Relaxed structures from a DFT study of SH on Te's site in free-standing monolayer 2H-MoTe2

They can include metastable forms and reference structures, such as a clean host or a free molecule. Learned potentials proposed many of the starting structures, and made any amorphous part.

A slab (HMo36STe71, charge +2, net moment 1 μB), relaxed in r2SCAN+rVV10:
109
Lattice="21.2375 0 0 -10.6187 18.3922 0 0 0 20" pbc="T T F"
Te -0.021 2.055 8.096
Te 3.571 2.069 8.232
Te -8.855 17.328 8.233
Te 7.086 2.047 8.297
Te 10.62 2.046 8.303
Te 14.161 2.047 8.295
Te 17.694 2.047 8.26
Te -1.775 5.111 8.262
Te 1.772 5.082 8.268
Te 5.316 5.115 8.288
Te 8.853 5.112 8.305
Te 12.39 5.107 8.304
Te 15.923 5.111 8.287
Te -3.541 8.171 8.294
Te 0 8.171 8.283
Te 3.539 8.164 8.303
Te 7.083 8.173 8.304
Te 10.618 8.174 8.307
Te 14.159 8.175 8.303
Te -5.313 11.236 8.303
Te -1.771 11.24 8.304
Te 1.772 11.236 8.301
Te 5.311 11.238 8.31
Te 8.85 11.238 8.303
Te 12.389 11.234 8.305
Te -7.079 14.298 8.294
Te -3.547 14.308 8.305
Te -0.003 14.306 8.302
Te 3.544 14.306 8.302
Te 7.089 14.309 8.301
Te 10.615 14.295 8.293
Te -5.327 17.379 8.284
Te -1.776 17.376 8.302
Te 1.77 17.371 8.305
Te 5.312 17.371 8.289
Te 8.872 17.382 8.269
Mo 0.032 0.103 10.027
H 1.782 1.01 9.985
Mo -1.701 3.024 10.019
Mo 1.695 2.985 10.026
Mo 3.494 0.027 10.058
Mo 7.055 0.005 10.092
Mo 10.616 0.006 10.101
Mo 14.169 0.009 10.093
Mo 17.725 0.014 10.062
Mo 5.297 3.07 10.084
Mo 8.847 3.07 10.101
Mo 12.394 3.063 10.101
Mo 15.948 3.069 10.082
Mo 0.004 6.103 10.06
Mo 3.53 6.097 10.085
Mo 7.075 6.125 10.1
Mo 10.624 6.131 10.104
Mo 14.162 6.13 10.098
Mo 17.7 6.114 10.081
Mo -5.304 9.19 10.099
Mo -1.769 9.182 10.091
Mo 1.762 9.182 10.093
Mo 5.313 9.185 10.102
Mo 8.847 9.198 10.105
Mo 12.389 9.191 10.104
Mo -7.084 12.266 10.101
Mo -3.548 12.258 10.1
Mo 0.005 12.26 10.099
Mo 3.536 12.264 10.101
Mo 7.089 12.265 10.102
Mo 10.62 12.261 10.101
Mo -5.33 15.343 10.092
Mo -1.776 15.335 10.099
Mo 1.771 15.323 10.1
Mo 5.322 15.333 10.095
Mo 12.382 15.333 10.084
Mo 8.869 15.354 10.087
S -0.035 2.063 11.465
Te -1.748 5.051 11.849
Te 7.065 2.047 11.889
Te 10.62 2.046 11.9
Te 14.182 2.049 11.891
Te 3.504 2.067 11.883
Te 17.761 2.054 11.853
Te 1.741 5.027 11.852
Te 5.299 5.103 11.894
Te 8.849 5.11 11.901
Te 12.396 5.106 11.9
Te 15.941 5.101 11.89
Te -0.002 8.137 11.88
Te 3.529 8.147 11.885
Te -3.531 8.152 11.889
Te 7.078 8.169 11.903
Te 10.619 8.173 11.904
Te 14.164 8.17 11.9
Te -5.312 11.236 11.898
Te -1.77 11.23 11.89
Te 1.769 11.227 11.895
Te 5.31 11.238 11.895
Te 8.851 11.243 11.904
Te 12.389 11.239 11.9
Te -7.089 14.316 11.893
Te -3.553 14.313 11.889
Te -0.004 14.306 11.896
Te 3.549 14.312 11.896
Te 7.099 14.326 11.89
Te 10.617 14.315 11.891
Te -8.887 17.388 11.883
Te -5.356 17.396 11.877
Te -1.785 17.379 11.893
Te 1.778 17.374 11.891
Te 5.341 17.389 11.879
Te 8.905 17.438 11.854

A slab (HMo36STe71, charge +1), relaxed in r2SCAN+rVV10:
109
Lattice="21.2375 0 0 -10.6187 18.3922 0 0 0 20" pbc="T T F"
Te -0.021 2.057 8.09
Te 3.574 2.071 8.228
Te -8.854 17.328 8.227
Te 10.622 2.049 8.31
Te 14.158 2.048 8.3
Te 17.691 2.05 8.259
Te 7.09 2.051 8.298
Te -1.778 5.114 8.259
Te 1.773 5.089 8.269
Te 5.321 5.119 8.293
Te 8.856 5.114 8.311
Te 12.389 5.112 8.312
Te 15.922 5.114 8.289
Te -3.542 8.175 8.302
Te 0.002 8.176 8.287
Te 3.541 8.167 8.305
Te 7.084 8.177 8.313
Te 10.621 8.174 8.316
Te 14.157 8.175 8.312
Te -5.311 11.236 8.311
Te -1.772 11.24 8.309
Te 1.772 11.239 8.31
Te 5.314 11.238 8.315
Te 8.851 11.235 8.312
Te 12.389 11.233 8.312
Te -7.078 14.294 8.298
Te -3.544 14.308 8.308
Te -0.001 14.307 8.309
Te 3.542 14.305 8.309
Te 7.087 14.308 8.305
Te 10.618 14.291 8.293
Te -5.321 17.378 8.287
Te -1.774 17.375 8.307
Te 1.77 17.374 8.309
Te 5.311 17.37 8.285
Te 8.87 17.379 8.267
Mo 0.033 0.103 10.019
H 1.785 1.012 9.973
Mo -1.698 3.025 10.014
Mo 1.697 2.987 10.019
Mo 3.493 0.028 10.052
Mo 7.059 0.012 10.092
Mo 10.615 0.007 10.103
Mo 14.174 0.006 10.093
Mo 17.722 0.015 10.057
Mo 5.297 3.069 10.082
Mo 8.848 3.07 10.105
Mo 12.395 3.068 10.104
Mo 15.947 3.073 10.081
Mo -0.001 6.105 10.058
Mo 3.534 6.1 10.085
Mo 7.08 6.129 10.105
Mo 10.621 6.132 10.112
Mo 14.166 6.128 10.104
Mo 17.702 6.112 10.082
Mo -5.308 9.191 10.106
Mo -1.765 9.183 10.095
Mo 1.767 9.181 10.096
Mo 5.309 9.187 10.107
Mo 8.852 9.196 10.113
Mo 12.39 9.194 10.112
Mo -3.546 12.263 10.104
Mo -0.001 12.26 10.104
Mo 3.543 12.261 10.105
Mo 7.089 12.267 10.106
Mo 10.621 12.263 10.105
Mo 14.155 12.262 10.105
Mo -8.856 15.337 10.082
Mo -5.328 15.34 10.092
Mo -1.776 15.332 10.102
Mo 1.772 15.329 10.103
Mo 5.321 15.339 10.094
Mo 8.874 15.35 10.084
S -0.032 2.063 11.458
Te 17.762 2.055 11.846
Te -1.747 5.049 11.846
Te 1.74 5.029 11.844
Te 8.905 17.438 11.844
Te 7.064 2.049 11.889
Te 10.622 2.047 11.9
Te 14.183 2.048 11.888
Te 3.503 2.067 11.875
Te 5.3 5.103 11.89
Te 8.848 5.109 11.905
Te 12.397 5.108 11.903
Te 15.944 5.101 11.891
Te 0.001 8.137 11.879
Te 3.529 8.147 11.888
Te -3.53 8.152 11.888
Te 7.078 8.171 11.905
Te 10.621 8.174 11.91
Te 14.165 8.169 11.904
Te -5.31 11.237 11.901
Te -1.771 11.23 11.893
Te 1.77 11.229 11.894
Te 5.313 11.239 11.899
Te 8.852 11.244 11.906
Te 12.389 11.242 11.905
Te -7.09 14.317 11.889
Te -3.553 14.316 11.892
Te -0.002 14.308 11.897
Te 3.55 14.313 11.894
Te 7.099 14.33 11.887
Te 10.62 14.318 11.89
Te -8.887 17.392 11.875
Te -5.354 17.398 11.87
Te -1.785 17.379 11.892
Te 1.779 17.378 11.892
Te 5.343 17.39 11.878

A slab (HMo36STe71, net moment 1 μB), relaxed in r2SCAN+rVV10:
109
Lattice="21.2375 0 0 -10.6187 18.3922 0 0 0 20" pbc="T T F"
Te -0.083 2.01 8.072
Te -8.871 17.324 8.245
Te 7.101 2.045 8.3
Te 10.62 2.043 8.324
Te 14.145 2.04 8.315
Te 17.665 2.038 8.28
Te 3.572 2.094 8.279
Te -1.772 5.095 8.276
Te 1.809 5.056 8.341
Te 5.335 5.128 8.305
Te 8.854 5.111 8.336
Te 12.387 5.107 8.33
Te 15.92 5.105 8.305
Te -3.537 8.162 8.324
Te 0.009 8.16 8.3
Te 3.549 8.198 8.297
Te 7.078 8.188 8.335
Te 10.617 8.173 8.331
Te 14.157 8.169 8.329
Te -5.313 11.231 8.324
Te -1.775 11.233 8.324
Te 1.765 11.236 8.333
Te 8.844 11.238 8.33
Te 12.385 11.232 8.33
Te 5.308 11.252 8.325
Te -7.085 14.296 8.316
Te -3.552 14.306 8.325
Te -0.011 14.304 8.322
Te 3.528 14.305 8.323
Te 7.069 14.306 8.319
Te 10.606 14.29 8.308
Te -5.333 17.386 8.302
Te -1.782 17.372 8.327
Te 1.758 17.368 8.324
Te 5.289 17.362 8.299
Te 8.835 17.356 8.277
Mo -0.024 0.084 10.032
H 1.74 0.946 9.985
Mo 1.568 2.882 10.03
Mo -1.718 2.997 10.03
Mo 3.487 0.019 10.068
Mo 7.053 0.015 10.107
Mo 10.612 0.004 10.119
Mo 14.159 -0.001 10.11
Mo 8.851 3.05 10.121
Mo 5.371 3.092 10.1
Mo 12.39 3.06 10.121
Mo 15.924 3.065 10.098
Mo -0.015 6.103 10.073
Mo 7.082 6.142 10.122
Mo 10.625 6.133 10.127
Mo 14.167 6.122 10.118
Mo 17.702 6.092 10.097
Mo 3.601 6.185 10.103
Mo -1.756 9.179 10.109
Mo 1.772 9.173 10.11
Mo 5.297 9.217 10.122
Mo 8.853 9.201 10.127
Mo 12.388 9.19 10.126
Mo 15.929 9.187 10.119
Mo -3.55 12.256 10.118
Mo -0.012 12.263 10.118
Mo 3.54 12.267 10.12
Mo 7.078 12.272 10.121
Mo 10.615 12.265 10.119
Mo 14.155 12.26 10.119
Mo -5.334 15.344 10.106
Mo -1.781 15.326 10.116
Mo 1.759 15.325 10.118
Mo 5.303 15.336 10.11
Mo 8.853 15.338 10.1
Mo 12.366 15.331 10.096
Mo 7.076 18.39 10.072
S -0.102 2.007 11.516
Te 1.775 4.998 11.802
Te 7.077 2.042 11.92
Te 10.62 2.041 11.919
Te 14.169 2.04 11.906
Te 17.737 2.043 11.858
Te 3.498 2.09 11.853
Te -1.742 5.03 11.859
Te 5.315 5.113 11.914
Te 8.848 5.106 11.912
Te 12.395 5.104 11.916
Te 15.942 5.093 11.907
Te -3.525 8.141 11.894
Te 0.008 8.122 11.894
Te 3.536 8.181 11.928
Te 7.072 8.185 11.914
Te 10.618 8.173 11.924
Te 14.164 8.165 11.916
Te -5.312 11.232 11.914
Te -1.775 11.223 11.907
Te 1.762 11.227 11.901
Te 8.846 11.247 11.918
Te 12.386 11.24 11.915
Te 5.307 11.253 11.919
Te -7.097 14.319 11.899
Te -3.562 14.313 11.903
Te -0.012 14.304 11.914
Te 3.535 14.312 11.911
Te 7.081 14.327 11.904
Te 10.609 14.316 11.904
Te -8.906 17.389 11.884
Te -5.367 17.405 11.885
Te -1.793 17.375 11.902
Te 1.767 17.371 11.908
Te 5.323 17.382 11.896
Te 8.872 17.416 11.863

A slab (HMo36STe71, net moment 1 μB), relaxed in r2SCAN+rVV10:
109
Lattice="21.2375 0 0 -10.6187 18.3922 0 0 0 20" pbc="T T F"
Te 0.042 2.044 8.108
Te 17.73 2.047 8.246
Te 1.771 5.207 8.184
Te -8.858 17.259 8.18
Te 8.878 17.366 8.246
Te 7.057 2.046 8.279
Te 10.614 2.047 8.291
Te 14.17 2.046 8.285
Te 3.502 2.063 8.281
Te -1.749 5.115 8.255
Te 5.298 5.121 8.276
Te 8.84 5.103 8.301
Te 12.39 5.1 8.293
Te 15.94 5.103 8.277
Te -3.534 8.17 8.283
Te -0.005 8.218 8.266
Te 3.545 8.206 8.29
Te 7.077 8.175 8.289
Te 10.618 8.159 8.297
Te 14.162 8.158 8.296
Te -5.305 11.222 8.292
Te 8.846 11.223 8.294
Te 12.39 11.212 8.29
Te -1.772 11.257 8.288
Te 1.771 11.266 8.283
Te 5.313 11.255 8.289
Te -7.07 14.268 8.284
Te -3.543 14.305 8.284
Te -0.002 14.321 8.287
Te 3.542 14.319 8.288
Te 7.086 14.308 8.28
Te 10.613 14.263 8.275
Te -5.325 17.361 8.253
Te -1.783 17.379 8.294
Te 1.77 17.382 8.287
Te 5.32 17.374 8.269
Mo 0.067 0.016 10.001
Mo 17.737 0.004 10.039
H 1.817 0.74 9.973
Mo -1.674 3.025 10.001
Mo 1.675 3.237 10.008
Mo 0.024 6.162 10.04
Mo -7.151 18.311 10.034
Mo 7.036 0.004 10.072
Mo 10.615 0.009 10.083
Mo 14.175 0.004 10.074
Mo 5.295 3.084 10.066
Mo 8.832 3.051 10.085
Mo 12.395 3.06 10.085
Mo 15.965 3.059 10.064
Mo -3.521 6.115 10.065
Mo 3.514 6.139 10.062
Mo 7.059 6.135 10.084
Mo 10.621 6.119 10.092
Mo 14.17 6.111 10.084
Mo -5.301 9.179 10.086
Mo -1.773 9.209 10.075
Mo 1.762 9.224 10.074
Mo 5.32 9.214 10.084
Mo 8.847 9.182 10.09
Mo 12.389 9.179 10.091
Mo 10.622 12.238 10.083
Mo 14.157 12.236 10.084
Mo -3.545 12.266 10.084
Mo 0.001 12.279 10.082
Mo 3.543 12.276 10.083
Mo 7.086 12.272 10.083
Mo -5.317 15.329 10.072
Mo -1.779 15.33 10.081
Mo 1.77 15.341 10.081
Mo 5.324 15.34 10.073
Mo 8.869 15.334 10.062
Mo 12.38 15.299 10.062
S 0.036 2.047 11.394
Te 17.794 2.049 11.827
Te 3.436 2.061 11.791
Te -1.718 5.055 11.82
Te 8.91 17.418 11.828
Te 7.035 2.043 11.871
Te 10.614 2.045 11.88
Te 14.192 2.045 11.865
Te 1.743 5.15 11.892
Te 5.276 5.111 11.867
Te 8.832 5.099 11.875
Te 12.397 5.096 11.883
Te 15.96 5.09 11.867
Te -3.522 8.151 11.87
Te -0.003 8.183 11.861
Te 3.533 8.186 11.859
Te 7.07 8.172 11.885
Te 10.617 8.159 11.887
Te 14.168 8.154 11.88
Te -5.304 11.224 11.879
Te -1.77 11.249 11.874
Te 8.846 11.232 11.879
Te 12.389 11.221 11.885
Te 1.77 11.257 11.877
Te 5.312 11.256 11.879
Te -7.081 14.29 11.864
Te -3.551 14.313 11.875
Te -0.002 14.321 11.876
Te 3.55 14.325 11.871
Te 7.097 14.328 11.867
Te 10.613 14.289 11.866
Te -8.887 17.322 11.887
Te -5.357 17.379 11.866
Te -1.794 17.382 11.865
Te 1.779 17.385 11.872
Te 5.35 17.391 11.855

A slab (HMo36STe71, net moment 1 μB), relaxed in r2SCAN+rVV10:
109
Lattice="21.2375 0 0 -10.6187 18.3922 0 0 0 20" pbc="T T F"
Te 0.003 2.125 7.701
Te 17.702 2.049 7.842
Te 3.541 2.05 7.843
Te -1.78 5.15 7.836
Te 1.785 5.151 7.836
Te 7.075 2.049 7.889
Te 10.621 2.049 7.891
Te 14.169 2.048 7.89
Te 5.312 5.117 7.88
Te 8.851 5.112 7.893
Te 12.391 5.112 7.892
Te 15.93 5.117 7.878
Te -3.541 8.19 7.879
Te 0.003 8.203 7.866
Te 3.546 8.19 7.881
Te 7.081 8.175 7.893
Te 10.621 8.173 7.893
Te 14.16 8.176 7.891
Te -5.304 11.24 7.886
Te 5.308 11.238 7.888
Te 8.845 11.232 7.898
Te 12.395 11.233 7.897
Te -1.767 11.253 7.884
Te 1.773 11.252 7.885
Te -7.069 14.289 7.868
Te -3.54 14.311 7.892
Te 0.003 14.314 7.886
Te 3.546 14.31 7.895
Te 7.072 14.286 7.868
Te 10.622 14.274 7.869
Te -8.883 17.35 7.892
Te 8.891 17.348 7.896
Te -5.316 17.369 7.869
Te -1.769 17.378 7.887
Te 1.776 17.377 7.887
Te 5.322 17.368 7.87
Mo 3.53 0.018 9.643
Mo 17.713 0.019 9.644
Mo 0.006 0.203 9.618
Mo -1.731 3.09 9.602
Mo 1.735 3.091 9.603
Mo 0.002 6.138 9.637
Mo 7.066 0 9.675
Mo 10.622 0.007 9.683
Mo 14.177 -0.001 9.675
Mo 5.282 3.072 9.669
Mo 8.847 3.068 9.684
Mo 12.396 3.069 9.684
Mo 15.962 3.073 9.668
Mo -3.53 6.139 9.667
Mo 3.534 6.139 9.669
Mo 7.075 6.13 9.685
Mo 10.621 6.132 9.689
Mo 14.167 6.13 9.683
Mo -5.304 9.198 9.682
Mo -1.766 9.202 9.672
Mo 1.77 9.202 9.674
Mo 5.308 9.197 9.685
Mo 8.85 9.188 9.689
Mo 12.392 9.188 9.688
Mo -7.061 12.265 9.683
Mo -3.537 12.261 9.682
Mo 0.003 12.27 9.681
Mo 3.542 12.26 9.684
Mo 7.065 12.262 9.686
Mo 10.62 12.252 9.685
Mo 8.846 15.247 9.672
Mo -5.326 15.333 9.675
Mo -1.766 15.335 9.681
Mo 1.771 15.335 9.682
Mo 5.332 15.332 9.677
Mo 12.394 15.253 9.671
S 0.002 2.139 10.932
Te 3.479 2.052 11.433
Te 17.763 2.052 11.434
Te -1.748 5.098 11.434
Te 1.752 5.099 11.436
Te -8.903 17.394 11.399
Te 8.912 17.393 11.396
Te 7.057 2.046 11.464
Te 10.622 2.047 11.478
Te 14.186 2.047 11.463
Te 5.296 5.108 11.47
Te 8.847 5.108 11.48
Te 12.397 5.109 11.479
Te 15.946 5.109 11.468
Te -3.53 8.176 11.47
Te 0.002 8.167 11.457
Te 3.534 8.176 11.472
Te 7.076 8.172 11.481
Te 10.622 8.173 11.486
Te 14.167 8.173 11.479
Te -5.302 11.24 11.48
Te -1.765 11.243 11.473
Te 1.769 11.243 11.475
Te 5.306 11.238 11.483
Te 8.845 11.237 11.477
Te 12.397 11.238 11.475
Te -7.074 14.303 11.487
Te -3.546 14.315 11.467
Te 0.002 14.314 11.477
Te 3.551 14.316 11.468
Te 7.078 14.301 11.491
Te 10.623 14.289 11.486
Te -5.343 17.386 11.46
Te -1.777 17.38 11.472
Te 1.783 17.38 11.473
Te 5.35 17.386 11.461
H -0.001 2.242 12.299

A slab (HMo36STe71, net moment 1 μB), relaxed in r2SCAN+rVV10:
109
Lattice="21.2375 0 0 -10.6187 18.3922 0 0 0 20" pbc="T T F"
Te -0.106 2.103 8.055
Te 17.643 2.058 8.246
Te -1.81 5.147 8.248
Te 1.747 5.089 8.245
Te -5.205 17.308 8.189
Te 8.853 17.397 8.244
Te 3.521 2.005 8.288
Te 7.077 2.019 8.292
Te 10.613 2.041 8.293
Te 14.134 2.049 8.291
Te 5.293 5.088 8.277
Te 8.831 5.102 8.308
Te 12.366 5.117 8.302
Te 15.895 5.127 8.278
Te -3.557 8.19 8.292
Te -0.005 8.177 8.274
Te 3.534 8.152 8.302
Te 7.072 8.168 8.302
Te 10.605 8.18 8.303
Te 14.139 8.187 8.304
Te -5.312 11.243 8.295
Te -1.758 11.23 8.297
Te 1.781 11.229 8.299
Te 5.317 11.233 8.302
Te 8.849 11.246 8.302
Te 12.384 11.255 8.307
Te -7.061 14.316 8.293
Te -3.509 14.277 8.298
Te 0.023 14.289 8.292
Te 3.552 14.297 8.299
Te 7.094 14.318 8.299
Te 10.627 14.326 8.276
Te -8.827 17.403 8.286
Te -1.733 17.354 8.299
Te 1.782 17.362 8.294
Te 5.303 17.37 8.271
H 1.545 1.15 9.948
Mo 17.7 0.019 10.045
Mo -0.054 0.192 10.007
Mo 1.574 3.013 10.008
Mo -1.765 3.06 9.997
Mo -0.016 6.116 10.047
Mo -6.868 18.267 10.047
Mo 10.643 0.002 10.091
Mo 14.17 0.001 10.082
Mo 8.84 3.046 10.091
Mo 5.299 3.057 10.069
Mo 12.372 3.069 10.093
Mo 15.911 3.085 10.07
Mo 3.508 6.076 10.073
Mo 7.046 6.12 10.091
Mo 10.6 6.138 10.099
Mo 14.142 6.137 10.092
Mo 17.671 6.133 10.071
Mo -1.767 9.181 10.085
Mo 1.759 9.176 10.086
Mo 5.305 9.184 10.095
Mo 8.839 9.199 10.099
Mo 12.371 9.206 10.099
Mo 15.916 9.205 10.094
Mo -3.531 12.237 10.092
Mo -7.07 12.275 10.091
Mo 0.014 12.251 10.093
Mo 3.551 12.252 10.095
Mo 7.085 12.269 10.093
Mo 10.611 12.292 10.09
Mo -8.849 15.338 10.068
Mo -5.271 15.339 10.078
Mo -1.737 15.305 10.09
Mo 1.783 15.318 10.092
Mo 5.32 15.343 10.083
Mo 8.877 15.377 10.071
Mo -3.534 18.351 10.078
S -0.13 2.116 11.475
Te 3.455 2.004 11.793
Te 17.719 2.066 11.831
Te 1.713 5.025 11.847
Te -1.78 5.076 11.831
Te -8.86 17.46 11.793
Te 8.89 17.458 11.844
Te 7.052 2.018 11.867
Te 10.612 2.04 11.891
Te 14.159 2.049 11.874
Te 5.273 5.072 11.88
Te 8.823 5.097 11.881
Te 12.373 5.113 11.888
Te 15.916 5.113 11.88
Te -0.006 8.137 11.872
Te 3.523 8.131 11.869
Te -3.546 8.168 11.876
Te 7.066 8.162 11.891
Te 10.605 8.18 11.897
Te 14.145 8.183 11.888
Te -5.312 11.245 11.892
Te -1.758 11.221 11.884
Te 1.779 11.219 11.885
Te 5.317 11.234 11.889
Te 8.851 11.254 11.889
Te 12.383 11.265 11.882
Te -7.073 14.339 11.866
Te -3.519 14.287 11.876
Te 0.021 14.291 11.892
Te 3.56 14.305 11.883
Te 7.106 14.338 11.868
Te 10.63 14.352 11.879
Te -5.236 17.326 11.945
Te -1.745 17.358 11.874
Te 1.791 17.367 11.883
Te 5.337 17.391 11.869

A slab (HMo36STe71, net moment 1 μB), relaxed in r2SCAN+rVV10:
109
Lattice="21.2375 0 0 -10.6187 18.3922 0 0 0 20" pbc="T T F"
Te -0.012 2.124 8.071
Te 3.569 2.079 8.243
Te 7.084 2.047 8.314
Te 10.625 2.044 8.322
Te 14.171 2.04 8.322
Te 17.71 2.046 8.273
Te -1.78 5.132 8.278
Te 1.776 5.122 8.275
Te 5.317 5.121 8.306
Te 8.855 5.109 8.328
Te 12.393 5.106 8.326
Te 15.928 5.111 8.302
Te -3.542 8.181 8.313
Te -0.002 8.189 8.297
Te 3.535 8.175 8.317
Te 7.079 8.173 8.328
Te 10.62 8.171 8.33
Te 14.16 8.17 8.328
Te -5.308 11.233 8.322
Te -1.773 11.244 8.322
Te 1.765 11.243 8.321
Te 5.299 11.227 8.324
Te 8.837 11.227 8.333
Te 12.39 11.229 8.334
Te -7.068 14.28 8.297
Te -3.546 14.308 8.325
Te -0.004 14.308 8.32
Te 3.54 14.304 8.331
Te 7.061 14.277 8.294
Te 10.616 14.269 8.307
Te -8.875 17.312 8.275
Te -5.334 17.377 8.3
Te -1.776 17.374 8.322
Te 1.774 17.371 8.321
Te 5.327 17.362 8.299
Te 8.914 17.355 8.339
Mo 0.061 0.256 10.029
H 1.827 1.077 9.989
Mo -1.684 3.046 10.028
Mo 1.685 3.038 10.03
Mo 3.496 0.029 10.066
Mo 7.054 0.007 10.104
Mo 10.618 0.005 10.116
Mo 17.715 0.021 10.071
Mo 5.296 3.076 10.094
Mo 8.849 3.063 10.116
Mo 12.398 3.062 10.117
Mo 15.965 3.074 10.094
Mo 0.001 6.127 10.071
Mo 3.533 6.115 10.098
Mo 7.075 6.126 10.117
Mo 10.624 6.128 10.124
Mo 14.171 6.121 10.116
Mo 17.697 6.126 10.096
Mo -5.303 9.191 10.118
Mo -1.767 9.189 10.108
Mo 1.759 9.19 10.108
Mo 5.3 9.184 10.12
Mo 8.847 9.184 10.126
Mo 12.391 9.184 10.125
Mo 10.611 12.245 10.12
Mo -7.065 12.263 10.119
Mo -3.545 12.259 10.117
Mo -0.003 12.265 10.116
Mo 3.534 12.251 10.119
Mo 7.056 12.255 10.12
Mo 8.825 15.239 10.102
Mo -5.335 15.335 10.105
Mo -1.774 15.331 10.114
Mo 1.763 15.33 10.116
Mo 5.33 15.328 10.109
Mo 12.403 15.26 10.098
Mo 3.562 18.382 10.107
S -0.018 2.14 11.513
Te 8.947 17.414 11.801
Te 7.06 2.046 11.898
Te 10.625 2.043 11.912
Te 14.195 2.04 11.892
Te 3.495 2.078 11.882
Te 17.781 2.052 11.858
Te -1.749 5.068 11.856
Te 1.742 5.059 11.862
Te 5.296 5.105 11.902
Te 8.848 5.104 11.913
Te 12.4 5.102 11.913
Te 15.949 5.098 11.904
Te -0.003 8.15 11.894
Te -3.53 8.159 11.904
Te 3.522 8.155 11.902
Te 7.072 8.166 11.916
Te 10.621 8.169 11.921
Te 14.167 8.164 11.914
Te -5.305 11.233 11.916
Te -1.771 11.234 11.906
Te 1.762 11.233 11.909
Te 5.297 11.227 11.917
Te 8.837 11.234 11.913
Te 12.392 11.236 11.91
Te -7.077 14.302 11.919
Te -3.554 14.316 11.9
Te -0.005 14.309 11.912
Te 3.546 14.311 11.899
Te 7.069 14.296 11.929
Te 10.619 14.293 11.909
Te -8.907 17.378 11.855
Te -5.366 17.397 11.882
Te -1.787 17.379 11.901
Te 1.782 17.376 11.904
Te 5.358 17.383 11.892

A slab (HMo36STe71, charge +1), relaxed in HSE06:
109
Lattice="21.0747 0 0 -10.5374 18.2512 0 0 0 20" pbc="T T F"
Te -0.019 2.039 8.107
Te 3.541 2.051 8.238
Te -8.787 17.201 8.239
Te 7.032 2.033 8.301
Te 10.539 2.032 8.31
Te 14.05 2.031 8.303
Te 17.557 2.032 8.267
Te -1.762 5.072 8.266
Te 1.757 5.052 8.272
Te 5.277 5.078 8.294
Te 8.786 5.074 8.311
Te 12.293 5.072 8.311
Te 15.801 5.073 8.291
Te -3.515 8.11 8.303
Te 0.001 8.113 8.289
Te 3.512 8.105 8.307
Te 7.028 8.113 8.312
Te 10.538 8.112 8.314
Te 14.048 8.112 8.311
Te 12.293 11.149 8.312
Te -5.271 11.15 8.31
Te -1.759 11.153 8.311
Te 1.757 11.153 8.31
Te 5.272 11.152 8.315
Te 8.782 11.151 8.312
Te -7.026 14.187 8.301
Te -3.518 14.198 8.309
Te -0.002 14.197 8.31
Te 3.513 14.195 8.31
Te 7.031 14.2 8.307
Te 10.535 14.185 8.295
Te -5.279 17.243 8.287
Te -1.761 17.241 8.309
Te 1.755 17.24 8.311
Te 5.267 17.236 8.29
Te 8.797 17.246 8.273
Mo 0.024 0.099 10.022
H 1.773 1.004 9.979
Mo -1.685 3.001 10.016
Mo 1.684 2.972 10.022
Mo 3.475 0.022 10.053
Mo 7.003 0.009 10.087
Mo 10.533 0.006 10.097
Mo 14.063 0.005 10.089
Mo 17.582 0.013 10.057
Mo 5.253 3.046 10.078
Mo 8.778 3.046 10.097
Mo 12.299 3.044 10.097
Mo 15.824 3.049 10.077
Mo 0 6.061 10.057
Mo 3.504 6.053 10.08
Mo 7.023 6.081 10.096
Mo 10.538 6.085 10.102
Mo 14.056 6.081 10.095
Mo 17.565 6.064 10.078
Mo -1.753 9.112 10.089
Mo 1.751 9.112 10.09
Mo 5.267 9.117 10.099
Mo 8.783 9.126 10.103
Mo 12.293 9.124 10.103
Mo 15.807 9.121 10.098
Mo -3.52 12.168 10.097
Mo -0.002 12.167 10.097
Mo 3.515 12.167 10.099
Mo 7.033 12.173 10.099
Mo 10.538 12.171 10.097
Mo 14.046 12.169 10.098
Mo -5.287 15.225 10.088
Mo -1.762 15.213 10.096
Mo 1.756 15.211 10.097
Mo 5.277 15.221 10.09
Mo 8.804 15.233 10.08
Mo 12.283 15.22 10.078
S -0.03 2.046 11.456
Te 17.623 2.038 11.837
Te -1.734 5.012 11.837
Te 1.727 4.997 11.838
Te 8.83 17.3 11.838
Te 3.476 2.05 11.864
Te 7.009 2.033 11.875
Te 10.539 2.032 11.886
Te 14.072 2.033 11.875
Te 5.259 5.065 11.877
Te 8.779 5.07 11.889
Te 12.3 5.069 11.887
Te 15.82 5.062 11.878
Te -3.505 8.09 11.875
Te 0 8.079 11.869
Te 3.502 8.086 11.874
Te 7.023 8.109 11.889
Te 10.538 8.111 11.893
Te 14.054 8.107 11.888
Te -1.758 11.144 11.879
Te 1.755 11.144 11.881
Te -5.271 11.151 11.886
Te 5.271 11.152 11.885
Te 8.783 11.158 11.89
Te 12.292 11.155 11.889
Te -7.036 14.207 11.876
Te -3.525 14.205 11.878
Te -0.003 14.197 11.884
Te 3.52 14.202 11.882
Te 7.042 14.218 11.874
Te 10.537 14.208 11.878
Te -1.77 17.245 11.878
Te 1.763 17.244 11.879
Te -8.819 17.259 11.864
Te -5.309 17.261 11.864
Te 5.297 17.255 11.868
